Relaxed point defects in Zr15Co13Bi15 (R3m)

Each is one defect in a periodic cell, named by the atoms that it adds and removes. Nearby atoms may have rearranged, and its site needn't be the most stable one. Unless it was free, the lattice is the bulk crystal's, which may come from another functional.

One Zr vacancy (Bi60Co52Zr59), relaxed in r2SCAN:
171
Lattice="8.7454 0 0 -4.3727 7.5737 0 17.4908 -10.0983 53.1031" pbc="T T T"
Bi 0 2.524 1.689
Bi 4.373 2.525 1.655
Bi -2.187 6.312 1.689
Bi 2.187 6.312 1.689
Zr 8.745 0 3.346
Zr 4.373 0.062 3.352
Zr 2.24 3.756 3.352
Zr 6.505 3.756 3.352
Bi 0 5.049 5.01
Bi 2.117 1.222 5.093
Bi 6.629 1.222 5.093
Bi 4.373 5.13 5.093
Zr 4.373 -0.006 6.714
Zr 2.181 3.79 6.714
Zr 6.564 3.79 6.714
Bi 6.669 -1.199 8.301
Bi 10.822 -1.199 8.301
Bi 8.745 2.398 8.301
Bi 4.373 2.525 8.442
Co 4.373 -0.025 9.24
Co 2.165 3.799 9.24
Co 6.581 3.799 9.24
Co 8.745 0 9.433
Zr 0 5.049 10.091
Zr 2.156 1.245 10.189
Zr 6.589 1.245 10.189
Zr 4.373 5.084 10.189
Bi 4.373 -0.013 11.942
Bi 2.176 3.793 11.942
Bi 6.57 3.793 11.942
Bi 8.745 0 12.02
Co 2.193 1.266 12.854
Co 6.553 1.266 12.854
Co 0 5.049 12.856
Co 4.373 5.042 12.854
Zr 6.548 -1.269 13.746
Zr 10.943 -1.269 13.746
Zr 4.373 2.525 13.733
Zr 8.745 2.538 13.746
Bi 8.745 -2.527 15.527
Bi 13.118 -2.525 15.535
Bi 6.557 1.263 15.527
Bi 10.934 1.263 15.527
Co 6.558 -1.263 16.424
Co 10.933 -1.263 16.424
Co 4.373 2.525 16.426
Co 8.745 2.525 16.424
Zr 4.373 0.002 17.314
Zr 8.745 0 17.311
Zr 2.188 3.786 17.314
Zr 6.557 3.786 17.314
Bi 6.559 -1.262 19.098
Bi 10.931 -1.262 19.098
Bi 4.373 2.525 19.1
Bi 8.745 2.524 19.098
Co 10.932 -3.787 19.994
Co 15.304 -3.787 19.994
Co 8.745 0 19.993
Co 13.118 0 19.994
Zr 8.745 -2.524 20.883
Zr 13.118 -2.525 20.882
Zr 6.559 1.262 20.883
Zr 10.932 1.262 20.883
Bi 10.932 -3.787 22.668
Bi 15.304 -3.787 22.668
Bi 8.745 0 22.668
Bi 13.118 0 22.668
Co 8.745 -2.525 23.563
Co 13.118 -2.525 23.563
Co 6.559 1.262 23.563
Co 10.932 1.262 23.563
Zr 6.559 -1.262 24.452
Zr 10.932 -1.262 24.452
Zr 4.373 2.525 24.452
Zr 8.745 2.525 24.452
Bi 8.745 -2.525 26.238
Bi 13.118 -2.525 26.238
Bi 6.559 1.262 26.238
Bi 10.932 1.262 26.238
Co 13.118 -5.049 27.133
Co 17.491 -5.049 27.133
Co 10.932 -1.262 27.133
Co 15.304 -1.262 27.133
Zr 10.932 -3.787 28.022
Zr 15.304 -3.787 28.022
Zr 8.745 0 28.022
Zr 13.118 0 28.022
Bi 13.118 -5.049 29.807
Bi 17.491 -5.049 29.807
Bi 10.932 -1.262 29.807
Bi 15.304 -1.262 29.807
Co 10.932 -3.787 30.702
Co 15.304 -3.787 30.702
Co 8.745 0 30.702
Co 13.118 0 30.702
Zr 8.745 -2.525 31.591
Zr 13.118 -2.525 31.591
Zr 6.559 1.262 31.591
Zr 10.932 1.262 31.591
Bi 10.932 -3.787 33.377
Bi 15.304 -3.787 33.377
Bi 8.745 0 33.377
Bi 13.118 0 33.377
Co 15.304 -6.311 34.272
Co 19.677 -6.311 34.272
Co 13.118 -2.525 34.272
Co 17.491 -2.525 34.272
Zr 13.118 -5.049 35.161
Zr 17.491 -5.049 35.161
Zr 10.932 -1.262 35.161
Zr 15.304 -1.262 35.161
Bi 15.304 -6.311 36.946
Bi 19.677 -6.311 36.946
Bi 13.118 -2.525 36.946
Bi 17.491 -2.525 36.946
Co 13.118 -5.049 37.842
Co 17.491 -5.049 37.842
Co 10.932 -1.262 37.842
Co 15.304 -1.262 37.842
Zr 10.932 -3.787 38.73
Zr 15.304 -3.787 38.73
Zr 8.745 0 38.73
Zr 13.118 0 38.73
Bi 13.118 -5.049 40.516
Bi 17.491 -5.049 40.516
Bi 10.932 -1.262 40.516
Bi 15.304 -1.262 40.516
Co 17.491 -7.574 41.411
Co 21.863 -7.574 41.411
Co 15.304 -3.787 41.411
Co 19.677 -3.787 41.411
Zr 15.304 -6.311 42.3
Zr 19.677 -6.311 42.3
Zr 13.118 -2.525 42.3
Zr 17.491 -2.525 42.3
Bi 17.491 -7.574 44.086
Bi 21.863 -7.574 44.085
Bi 15.304 -3.787 44.086
Bi 19.677 -3.787 44.086
Co 15.304 -6.311 44.981
Co 19.677 -6.311 44.981
Co 13.118 -2.525 44.98
Co 17.491 -2.524 44.981
Zr 13.118 -5.049 45.87
Zr 17.491 -5.049 45.87
Zr 10.932 -1.262 45.87
Zr 15.305 -1.262 45.87
Bi 15.304 -6.311 47.656
Bi 19.677 -6.311 47.656
Bi 13.118 -2.525 47.654
Bi 17.491 -2.525 47.656
Co 19.676 -8.837 48.552
Co 24.051 -8.837 48.552
Co 17.491 -5.049 48.551
Co 21.863 -5.047 48.552
Zr 17.491 -7.576 49.44
Zr 21.863 -7.574 49.44
Zr 15.303 -3.786 49.44
Zr 19.679 -3.786 49.44
Bi 19.678 -8.835 51.228
Bi 24.049 -8.835 51.228
Bi 21.863 -5.05 51.228
Bi 17.491 -5.049 51.223
Co 17.491 -7.571 52.11
Co 21.863 -7.574 52.091
Co 15.307 -3.788 52.11
Co 19.675 -3.788 52.11
Zr 15.311 -6.308 53.015
Zr 19.671 -6.308 53.015
Zr 13.118 -2.525 53.014
Zr 17.491 -2.532 53.015
